Relaxed crystal structures

LiGeSbSe3 (P3m1), relaxed in r2SCAN+rVV10:
{"group": "P3m1", "cell": {"a": 3.988, "c": 9.922}, "sites": [["Li", "1a", 0, 0, 0], ["Ge", "1b", "1/3", "2/3", 0.3088], ["Sb", "1c", "2/3", "1/3", 0.6719], ["Se", "1a", 0, 0, 0.5026], ["Se", "1b", "1/3", "2/3", 0.8469], ["Se", "1c", "2/3", "1/3", 0.1684]]}

IrSbSe4 (C2/m), relaxed in r2SCAN+rVV10:
{"group": "C2/m", "cell": {"a": 14.735, "b": 3.787, "c": 10.666, "beta": 96.85}, "sites": [["Ir", "4i", 0.2025, 0, 0.2039], ["Sb", "4i", 0.3957, 0, 0.5201], ["Se", "4i", 0.0552, 0, 0.3096], ["Se", "4i", 0.2448, 0, 0.6498], ["Se", "4i", 0.3541, 0, 0.1377], ["Se", "4i", 0.3698, 0, 0.9224]]}

LiGeSbSe3 (Pmn21), relaxed in r2SCAN+rVV10:
{"group": "Pmn2_1", "cell": {"a": 4.003, "b": 5.678, "c": 12.066}, "sites": [["Li", "2a", 0, 0.2409, 0], ["Ge", "2a", 0, 0.2305, 0.334], ["Sb", "2a", 0, 0.2632, 0.6695], ["Se", "2a", 0, 0.7337, 0.008], ["Se", "2a", 0, 0.7805, 0.3454], ["Se", "2a", 0, 0.7404, 0.6772]]}

LiGeSbSe3 (P21), relaxed in r2SCAN+rVV10:
{"group": "P2_1", "cell": {"a": 5.691, "b": 11.921, "c": 4.124, "beta": 90.31}, "sites": [["Li", "2a", 0.2486, 0, 0.7704], ["Ge", "2a", 0.2343, 0.3328, 0.816], ["Sb", "2a", 0.2612, 0.6627, 0.8158], ["Se", "2a", 0.7434, -0.0048, 0.7439], ["Se", "2a", 0.7775, 0.336, 0.7719], ["Se", "2a", 0.7334, 0.6654, 0.7747]]}
